Relaxed structures: Pm-3n Mo3Ga(100) on P4/nmm Ba2OTe(001)

5 cells of Mo3Ga(100) on 5 of Ba2OTe(001), with [01-2] along [120]; the film is strained by +2.2% and +2.2% in the plane and −0.8% along its normal. The learned potential PET-MAD placed the film on the substrate, for up to three pairs of terminations. DFT then relaxed up to 6 Å on each side of the interface, with the rest of the substrate held and the rest of the film rigid, and the same atoms of each slab alone.

The interface (40 Ba, 25 Ga, 75 Mo, 20 O and 20 Te atoms), relaxed in r2SCAN+rVV10:
180
Lattice="5.0417 10.0835 0 -10.0835 5.0417 0 0 0 43.2" pbc="T T F"
Ba -5.038 2.524 6.774
Ba 0.003 2.524 6.774
Ba -5.038 7.565 6.774
Ba 0.003 7.565 6.774
Ba -5.038 12.607 6.774
Te -7.561 5.045 7.095
Te -2.519 5.045 7.095
Te 2.523 5.045 7.095
Te -2.519 10.087 7.095
Te 2.523 10.087 7.095
O -5.037 2.526 9.154
O 0.005 2.526 9.154
O -5.037 7.567 9.154
O 0.005 7.567 9.154
O -5.037 12.609 9.154
Ba -2.528 2.521 10.055
Ba -5.048 5.042 10.06
Ba -0.006 5.042 10.06
Ba -7.57 7.563 10.055
Ba -2.528 7.563 10.055
Ba 2.514 7.563 10.055
Ba -5.048 10.083 10.06
Ba -0.006 10.083 10.06
Ba 5.036 10.083 10.06
Ba -2.528 12.605 10.055
O -7.563 5.042 10.936
O -2.521 5.042 10.936
O 2.521 5.042 10.936
O -2.521 10.084 10.936
O 2.521 10.084 10.936
Te -5.042 2.521 13.021
Te 0 2.521 13.021
Te -5.042 7.563 13.021
Te 0 7.563 13.021
Te -5.042 12.604 13.021
Ba -7.563 5.042 13.375
Ba -2.521 5.042 13.375
Ba 2.521 5.042 13.375
Ba -2.521 10.084 13.375
Ba 2.521 10.084 13.375
Ba -5.042 2.521 16.689
Ba 0 2.521 16.689
Ba -5.042 7.563 16.689
Ba 0 7.563 16.689
Ba -5.042 12.604 16.689
Te -7.563 5.042 17.043
Te -2.521 5.042 17.043
Te 2.521 5.042 17.043
Te -2.521 10.084 17.043
Te 2.521 10.084 17.043
O -5.042 2.521 19.128
O 0 2.521 19.128
O -5.042 7.563 19.128
O 0 7.563 19.128
O -5.042 12.604 19.128
Ba -5.069 5.057 19.941
Ba -5.044 10.079 19.934
Ba -5.024 15.101 19.946
Ba -2.523 2.51 19.994
Ba -2.521 7.547 19.994
Ba -7.565 7.575 20.003
Ba 2.517 7.558 19.991
Ba -2.523 12.576 20.007
Ba 0 5.065 20.124
Ba -0.009 10.048 20.125
O -2.567 4.997 20.842
O 2.552 10.099 20.844
O -7.569 5.029 20.912
O -7.537 10.08 20.906
O -2.557 10.061 20.907
Te -5.18 7.451 22.692
Te -4.913 12.683 22.692
Te -0.008 7.536 23.084
Ba -7.577 5.036 23.425
Ba -2.687 5.186 23.357
Ba 2.669 9.889 23.357
Ba -2.908 9.975 23.399
Ba -7.188 10.157 23.398
Te -0.093 2.875 23.635
Te 0.073 12.194 23.647
Mo 0.422 5.338 25.324
Mo -0.44 9.713 25.324
Mo -5.104 7.026 25.482
Mo -4.988 13.079 25.487
Mo -2.533 2.488 25.566
Ga -4.098 4.596 26.516
Ga 4.075 10.459 26.514
Mo 0.15 2.895 26.564
Ga -7.141 8.502 26.567
Ga -2.965 11.59 26.57
Mo -0.171 12.155 26.568
Mo -2.828 7.065 26.71
Ga -0.01 7.526 26.713
Mo 2.808 7.987 26.711
Mo -6.831 4.024 26.843
Mo -1.362 4.98 26.804
Mo -8.32 5.982 26.846
Mo -4.336 9.053 26.808
Mo 1.342 10.07 26.805
Mo -5.769 11.044 26.806
Mo 1.456 5.465 27.701
Mo -1.478 9.586 27.701
Mo -2.532 2.484 27.881
Mo -5.566 6.538 27.864
Mo -4.542 13.555 27.868
Mo -0.029 1.215 29.063
Mo -5.035 3.751 29.062
Ga -0.478 3.963 29.096
Mo -3.056 5.268 29.104
Mo -1.017 6.76 29.115
Ga 3.479 7.003 29.115
Mo -8.083 7.777 29.066
Ga -3.501 8.046 29.115
Mo 0.996 8.289 29.115
Mo -6.067 9.269 29.073
Mo 3.035 9.782 29.104
Mo -4.039 10.823 29.075
Ga 0.457 11.087 29.097
Mo -2.022 12.315 29.066
Ga -7.573 5.004 29.177
Mo -2.532 2.484 30.328
Mo 1.489 5.503 30.263
Mo -5.525 6.544 30.297
Mo -1.511 9.546 30.263
Mo -4.581 13.548 30.298
Mo 0.244 2.984 31.516
Mo -6.814 3.992 31.516
Ga -4.045 4.5 31.516
Mo -1.274 5.006 31.516
Mo -8.332 6.015 31.516
Mo -2.781 7.017 31.516
Ga -0.011 7.525 31.516
Mo 2.76 8.031 31.516
Ga -7.07 8.534 31.516
Mo -4.299 9.04 31.516
Mo 1.252 10.042 31.516
Ga 4.022 10.55 31.516
Mo -5.806 11.051 31.516
Ga -3.036 11.559 31.516
Mo -0.266 12.065 31.516
Mo -2.532 2.483 32.76
Mo 1.502 5.509 32.76
Mo -5.557 6.517 32.76
Mo -1.523 9.542 32.76
Mo -4.548 13.575 32.76
Ga -0.515 3.995 33.853
Ga -7.574 5.004 33.853
Ga -3.54 8.029 33.853
Ga 0.493 11.054 33.853
Ga -6.565 12.062 33.853
Mo -0.016 1.218 33.955
Mo -5.051 3.747 33.957
Mo -3.041 5.251 33.955
Mo -1.017 6.772 33.957
Mo -8.076 7.781 33.957
Mo 0.993 8.276 33.955
Mo -6.066 9.285 33.955
Mo 3.016 9.797 33.957
Mo -4.042 10.806 33.957
Mo -2.032 12.31 33.955
Mo -2.533 2.485 35.274
Mo 1.501 5.51 35.274
Mo -5.558 6.519 35.274
Mo -1.524 9.544 35.274
Mo -4.549 13.577 35.274
Mo 0.256 2.976 36.106
Mo -6.803 3.984 36.106
Mo -1.281 5.017 36.106
Mo -8.339 6.025 36.106
Mo -2.769 7.01 36.106
Mo 2.752 8.042 36.106
Mo -4.306 9.05 36.106
Mo 1.264 10.034 36.106
Mo -5.794 11.043 36.106
Mo -0.273 12.075 36.106
Ga -4.044 4.504 36.45
Ga -0.011 7.53 36.45
Ga -7.069 8.538 36.45
Ga 4.023 10.555 36.45
Ga -3.036 11.563 36.45

The strained slab of Pm-3n Mo3Ga(100) alone (25 Ga and 75 Mo atoms), relaxed in r2SCAN+rVV10:
100
Lattice="5.0417 10.0835 0 -10.0835 5.0417 0 0 0 24" pbc="T T F"
Mo -3.069 2.073 6.535
Mo -1.011 9.912 6.541
Mo -4.062 13.943 6.542
Mo 1.438 5.467 6.614
Mo -5.988 6.2 6.562
Ga -4.013 4.517 7.503
Ga -0.045 7.525 7.509
Ga -7.048 8.531 7.507
Ga 4.019 10.55 7.524
Ga -3.075 11.523 7.5
Mo -6.836 4.024 7.705
Mo -0.256 12.045 7.735
Mo 0.267 3.063 7.768
Mo -1.25 5.046 7.785
Mo -8.362 6.049 7.751
Mo -2.791 6.995 7.814
Mo 2.74 7.941 7.763
Mo -4.319 9.041 7.819
Mo 1.279 9.996 7.766
Mo -5.835 11.007 7.784
Mo -2.518 2.483 8.811
Mo -5.536 6.53 8.839
Mo -1.56 9.517 8.814
Mo -4.568 13.567 8.817
Mo 1.496 5.504 8.886
Mo -0.024 1.213 10.068
Mo -5.055 3.747 10.089
Ga -0.534 3.997 10.14
Ga -7.583 5.008 10.119
Mo -3.058 5.252 10.066
Mo -1.012 6.764 10.075
Mo -8.087 7.797 10.087
Mo 0.999 8.25 10.087
Mo -6.077 9.28 10.075
Mo 3.023 9.789 10.07
Mo -4.034 10.801 10.062
Ga 0.494 11.037 10.127
Ga -6.555 12.05 10.14
Mo -2.037 12.303 10.088
Ga -3.544 8.026 10.154
Mo -2.551 2.475 11.324
Mo 1.495 5.503 11.345
Mo -5.574 6.5 11.338
Mo -1.518 9.55 11.33
Mo -4.538 13.574 11.325
Mo 0.24 2.979 12.527
Mo -6.819 3.988 12.527
Ga -4.049 4.495 12.527
Mo -1.278 5.002 12.527
Mo -8.337 6.01 12.527
Mo -2.785 7.013 12.527
Ga -0.016 7.521 12.527
Mo 2.755 8.027 12.527
Ga -7.074 8.529 12.527
Mo -4.303 9.035 12.527
Mo 1.248 10.038 12.527
Ga 4.018 10.546 12.527
Mo -5.81 11.046 12.527
Ga -3.041 11.554 12.527
Mo -0.27 12.06 12.527
Mo -2.536 2.479 13.771
Mo 1.497 5.504 13.771
Mo -5.561 6.512 13.771
Mo -1.528 9.537 13.771
Mo -4.553 13.571 13.771
Ga -0.52 3.991 14.864
Ga -7.578 4.999 14.864
Ga -3.545 8.024 14.864
Ga 0.489 11.049 14.864
Ga -6.57 12.057 14.864
Mo -0.02 1.213 14.966
Mo -5.055 3.743 14.968
Mo -3.045 5.247 14.966
Mo -1.021 6.768 14.968
Mo -8.08 7.776 14.968
Mo 0.988 8.272 14.966
Mo -6.07 9.28 14.966
Mo 3.012 9.793 14.968
Mo -4.047 10.801 14.968
Mo -2.037 12.305 14.966
Mo -2.537 2.481 16.285
Mo 1.496 5.506 16.285
Mo -5.562 6.514 16.285
Mo -1.529 9.539 16.285
Mo -4.554 13.573 16.285
Mo 0.251 2.971 17.117
Mo -6.807 3.98 17.117
Mo -1.285 5.012 17.117
Mo -8.344 6.02 17.117
Mo -2.773 7.005 17.117
Mo 2.748 8.037 17.117
Mo -4.31 9.045 17.117
Mo 1.26 10.03 17.117
Mo -5.799 11.038 17.117
Mo -0.277 12.07 17.117
Ga -4.049 4.5 17.461
Ga -0.015 7.525 17.461
Ga -7.074 8.533 17.461
Ga 4.018 10.55 17.461
Ga -3.04 11.558 17.461

The interface (40 Ba, 25 Ga, 75 Mo, 20 O and 20 Te atoms), relaxed in r2SCAN+rVV10:
180
Lattice="5.0417 10.0835 0 -10.0835 5.0417 0 0 0 43.2" pbc="T T F"
Ba -5.038 2.524 6.547
Ba 0.003 2.524 6.547
Ba -5.038 7.565 6.547
Ba 0.003 7.565 6.547
Ba -5.038 12.607 6.547
Te -7.561 5.045 6.868
Te -2.519 5.045 6.868
Te 2.523 5.045 6.868
Te -2.519 10.087 6.868
Te 2.523 10.087 6.868
O -5.037 2.526 8.927
O 0.005 2.526 8.927
O -5.037 7.567 8.927
O 0.005 7.567 8.927
O -5.037 12.609 8.927
Ba -2.528 2.521 9.828
Ba -5.048 5.042 9.833
Ba -0.006 5.042 9.833
Ba -7.57 7.563 9.828
Ba -2.528 7.563 9.828
Ba 2.514 7.563 9.828
Ba -5.048 10.083 9.833
Ba -0.006 10.083 9.833
Ba 5.036 10.083 9.833
Ba -2.528 12.605 9.828
O -7.563 5.042 10.709
O -2.521 5.042 10.709
O 2.521 5.042 10.709
O -2.521 10.084 10.709
O 2.521 10.084 10.709
Te -5.042 2.521 12.794
Te 0 2.521 12.794
Te -5.042 7.563 12.794
Te 0 7.563 12.794
Te -5.042 12.604 12.794
Ba -7.563 5.042 13.148
Ba -2.521 5.042 13.148
Ba 2.521 5.042 13.148
Ba -2.521 10.084 13.148
Ba 2.521 10.084 13.148
Ba -5.042 2.521 16.462
Ba 0 2.521 16.462
Ba -5.042 7.563 16.462
Ba 0 7.563 16.462
Ba -5.042 12.604 16.462
Te -7.563 5.042 16.816
Te -2.521 5.042 16.816
Te 2.521 5.042 16.816
Te -2.521 10.084 16.816
Te 2.521 10.084 16.816
O -5.042 2.521 18.901
O 0 2.521 18.901
O -5.042 7.563 18.901
O 0 7.563 18.901
O -5.042 12.604 18.901
Ba 0.021 5.041 19.744
Ba -5.069 10.081 19.749
Ba -2.542 12.632 19.748
Ba -2.486 2.55 19.788
Ba -5.039 5.045 19.763
Ba -7.614 7.523 19.753
Ba -2.491 7.611 19.777
Ba 0.007 10.112 19.81
Ba 2.503 7.601 19.877
Ba 4.978 10.1 19.867
O -2.585 5.138 20.591
O -7.509 10.08 20.565
O -7.533 4.991 20.667
O 2.43 10.143 20.663
O -2.548 10.159 20.724
Te -0.018 2.535 22.45
Te 0.088 7.477 22.901
Ba 2.427 4.907 23.04
Ba -2.362 5.102 23.04
Ba -7.597 5.066 23.144
Te -4.943 2.652 23.249
Ba -2.535 10.181 23.167
Ba 2.443 10.258 23.238
Te -5.331 12.799 23.226
Te -5.061 7.643 23.29
Ga -0.784 1.88 25.858
Ga 0.167 9.041 25.917
Ga -3.843 5.939 26.025
Mo 0.714 6.371 25.998
Mo -0.377 11.73 26.029
Ga -2.846 12.961 25.978
Mo -5.263 14.25 26.037
Mo -3.325 3.222 26.058
Mo -6.395 7.226 26.059
Mo 2.695 7.561 26.067
Mo -4.351 8.702 26.052
Ga -6.888 9.927 26.071
Mo -1.383 4.566 26.186
Mo -8.405 5.638 26.189
Mo -2.309 10.264 26.212
Mo 1.178 3.386 27.007
Mo -5.872 4.426 27.02
Mo -1.831 7.487 27.009
Mo 2.23 10.481 26.984
Mo -4.834 11.39 27.022
Mo -0.066 0.9 28.398
Ga -4.348 2.408 28.387
Mo -1.565 2.91 28.373
Mo -3.089 4.92 28.416
Ga -0.272 5.465 28.399
Mo 2.483 5.964 28.418
Ga -7.365 6.452 28.446
Mo -4.603 6.937 28.407
Mo 0.943 7.969 28.382
Ga 3.712 8.485 28.38
Mo -6.115 8.946 28.424
Mo -0.552 9.981 28.407
Mo -2.062 11.993 28.414
Mo -3.613 13.983 28.408
Ga -3.362 9.451 28.459
Mo 1.204 3.434 29.536
Mo -5.859 4.431 29.53
Mo -1.816 7.447 29.522
Mo 2.199 10.481 29.515
Mo -4.882 11.502 29.534
Ga -0.82 1.905 30.813
Mo -3.34 3.169 30.813
Mo -1.329 4.677 30.815
Mo -8.388 5.685 30.815
Ga -3.845 5.939 30.813
Mo 0.694 6.194 30.813
Mo -6.364 7.202 30.813
Mo 2.704 7.702 30.815
Mo -4.354 8.71 30.815
Ga 0.188 8.964 30.813
Ga -6.87 9.972 30.813
Mo -2.331 10.227 30.813
Mo -0.321 11.735 30.815
Ga -2.837 12.997 30.813
Mo -5.356 14.261 30.813
Mo 1.192 3.425 32.013
Mo -5.866 4.434 32.013
Mo -1.833 7.459 32.013
Mo 2.201 10.484 32.013
Mo -4.858 11.492 32.013
Ga -4.344 2.408 33.217
Mo -1.579 2.918 33.234
Ga -0.31 5.433 33.217
Mo 2.455 5.944 33.234
Ga -7.369 6.441 33.217
Mo -4.604 6.952 33.234
Ga 3.723 8.458 33.217
Ga -3.335 9.466 33.217
Mo -0.57 9.977 33.234
Mo -3.595 14.01 33.234
Mo -0.054 0.887 33.252
Mo -3.079 4.921 33.252
Mo 0.954 7.946 33.252
Mo -6.104 8.954 33.252
Mo -2.071 11.979 33.252
Mo 1.205 3.411 34.534
Mo -5.854 4.419 34.534
Mo -1.82 7.444 34.534
Mo 2.213 10.469 34.534
Mo -4.846 11.478 34.534
Mo -3.341 3.18 35.59
Mo -1.329 4.687 35.593
Mo -8.388 5.696 35.593
Mo 0.692 6.205 35.59
Mo -6.366 7.213 35.59
Mo 2.704 7.712 35.593
Mo -4.354 8.721 35.593
Mo -2.333 10.238 35.59
Mo -0.321 11.746 35.593
Mo -5.358 14.271 35.59
Ga -0.809 1.902 35.738
Ga -3.834 5.935 35.738
Ga 0.2 8.96 35.738
Ga -6.859 9.969 35.738
Ga -2.825 12.994 35.738
Mo -5.524 4 36.8
Mo -1.491 7.025 36.8
Mo -8.549 8.033 36.8
Mo 2.543 10.05 36.8
Mo -4.516 11.058 36.8

The strained slab of Pm-3n Mo3Ga(100) alone (25 Ga and 75 Mo atoms), relaxed in r2SCAN+rVV10:
100
Lattice="5.0417 10.0835 0 -10.0835 5.0417 0 0 0 24" pbc="T T F"
Ga -0.88 1.931 6.527
Ga -3.905 5.965 6.527
Ga 0.128 8.99 6.527
Ga -6.931 9.998 6.527
Ga -2.897 13.023 6.527
Mo -3.332 3.26 6.806
Mo -1.461 4.63 6.813
Mo -8.52 5.639 6.813
Mo 0.702 6.285 6.806
Mo -6.357 7.293 6.806
Mo 2.572 7.656 6.813
Mo -4.487 8.664 6.813
Mo -2.323 10.318 6.806
Mo -0.453 11.689 6.813
Mo -5.348 14.351 6.806
Mo 1.148 3.426 7.674
Mo -5.91 4.435 7.674
Mo -1.877 7.46 7.674
Mo 2.157 10.485 7.674
Mo -4.902 11.493 7.674
Mo -0.135 0.933 9.061
Ga -4.418 2.446 9.085
Mo -1.633 2.934 9.059
Mo -3.16 4.967 9.061
Ga -0.384 5.471 9.085
Mo 2.4 5.959 9.059
Ga -7.443 6.479 9.085
Mo -4.659 6.968 9.059
Mo 0.874 7.992 9.061
Ga 3.649 8.496 9.085
Mo -6.185 9 9.061
Ga -3.409 9.504 9.085
Mo -0.625 9.993 9.059
Mo -2.151 12.025 9.061
Mo -3.65 14.026 9.059
Mo 1.124 3.457 10.21
Mo -5.934 4.465 10.21
Mo -1.901 7.49 10.21
Mo 2.133 10.515 10.21
Mo -4.926 11.524 10.21
Ga -0.885 1.934 11.475
Mo -3.404 3.197 11.475
Mo -1.394 4.705 11.477
Mo -8.452 5.714 11.477
Ga -3.91 5.967 11.475
Mo 0.629 6.222 11.475
Mo -6.429 7.231 11.475
Mo 2.64 7.73 11.477
Mo -4.419 8.739 11.477
Ga 0.124 8.992 11.475
Ga -6.935 10.001 11.475
Mo -2.396 10.255 11.475
Mo -0.385 11.764 11.477
Ga -2.901 13.026 11.475
Mo -5.421 14.289 11.475
Mo 1.128 3.454 12.675
Mo -5.931 4.462 12.675
Mo -1.897 7.487 12.675
Mo 2.136 10.512 12.675
Mo -4.922 11.521 12.675
Mo -0.119 0.916 13.914
Ga -4.408 2.436 13.88
Mo -1.643 2.947 13.896
Mo -3.144 4.949 13.914
Ga -0.375 5.461 13.88
Mo 2.39 5.972 13.896
Ga -7.433 6.469 13.88
Mo -4.668 6.98 13.896
Mo 0.89 7.974 13.914
Ga 3.659 8.486 13.88
Mo -6.169 8.983 13.914
Ga -3.4 9.494 13.88
Mo -0.635 10.005 13.896
Mo -2.135 12.008 13.914
Mo -3.66 14.039 13.896
Mo 1.14 3.439 15.196
Mo -5.918 4.448 15.196
Mo -1.885 7.473 15.196
Mo 2.148 10.498 15.196
Mo -4.91 11.506 15.196
Mo -3.406 3.208 16.252
Mo -1.394 4.716 16.255
Mo -8.452 5.724 16.255
Mo 0.628 6.233 16.252
Mo -6.431 7.242 16.252
Mo 2.639 7.741 16.255
Mo -4.419 8.749 16.255
Mo -2.397 10.267 16.252
Mo -0.386 11.774 16.255
Mo -5.422 14.3 16.252
Ga -0.873 1.93 16.401
Ga -3.898 5.963 16.401
Ga 0.135 8.989 16.401
Ga -6.923 9.997 16.401
Ga -2.89 13.022 16.401
Mo 1.47 3.02 17.463
Mo -5.589 4.028 17.463
Mo -1.555 7.053 17.463
Mo 2.478 10.078 17.463
Mo -4.58 11.086 17.463
